Relaxed structures from a DFT study of the gas-phase ligand exchange Al(C2H5)3 + SiH2Cl2 → Al(C2H5)2Cl + SiH2ClCH2CH3

They can include metastable forms and fragments. Learned potentials proposed many of the starting structures.

A free molecule (2 C, 1 Cl, 7 H and 1 Si atoms, singlet), relaxed in ωB97X-D3(BJ):
11
pbc="F F F"
C -0.244 -1.372 0.271
H -0.009 -1.745 -0.739
H 0.663 -1.488 0.884
H -1.021 -2.028 0.695
C -0.701 0.091 0.233
H -1.622 0.199 -0.367
H -0.95 0.451 1.246
Si 0.566 1.242 -0.495
H 0.098 2.649 -0.495
H 0.934 0.835 -1.874
Cl 2.288 1.164 0.639

The products' complex (1 Al, 6 C, 2 Cl, 17 H and 1 Si atoms, singlet), relaxed in ωB97X-D3(BJ):
27
pbc="F F F"
Al 0.308 -1.13 0.785
C 1.961 -0.913 -0.24
H 2.595 -1.79 -0.008
H 1.731 -1.013 -1.317
C 2.755 0.377 0.016
H 3.691 0.419 -0.566
H 3.022 0.482 1.08
H 2.171 1.273 -0.246
C -0.501 2.602 -0.762
H 0.175 2.395 0.082
H -0.859 3.639 -0.626
C 0.216 2.445 -2.109
H -0.458 2.655 -2.955
H 1.073 3.131 -2.185
H 0.601 1.421 -2.238
C -0.477 -2.856 1.241
H -0.518 -3.48 0.328
H 0.234 -3.379 1.91
C -1.859 -2.785 1.905
H -2.259 -3.781 2.16
H -1.827 -2.194 2.834
H -2.599 -2.299 1.247
Cl -0.124 0.46 2.166
Si -1.993 1.519 -0.592
H -2.968 1.749 -1.684
H -2.663 1.543 0.72
Cl -1.428 -0.49 -0.947

The reactants' complex (1 Al, 6 C, 2 Cl, 17 H and 1 Si atoms, singlet), relaxed in ωB97X-D3(BJ):
27
pbc="F F F"
Al -0.031 -0.619 0.297
C -0.151 -0.839 -1.662
H 0.51 -0.147 -2.216
H 0.282 -1.834 -1.886
C -1.586 -0.773 -2.208
H -2.068 0.194 -1.982
H -2.222 -1.546 -1.746
H -1.641 -0.916 -3.301
C 1.731 -0.63 1.166
H 1.644 -0.213 2.186
H 1.996 -1.695 1.321
C 2.868 0.07 0.408
H 2.965 -0.306 -0.625
H 2.694 1.157 0.337
H 3.852 -0.059 0.891
C -1.641 -0.977 1.364
H -2.518 -0.517 0.872
H -1.842 -2.066 1.333
C -1.549 -0.512 2.826
H -1.369 0.574 2.898
H -0.714 -1.003 3.353
H -2.466 -0.722 3.404
Cl -0.39 2.008 0.322
Si 0.297 2.58 -1.549
H 1.646 2.029 -1.729
H -0.691 2.149 -2.546
Cl 0.394 4.612 -1.531
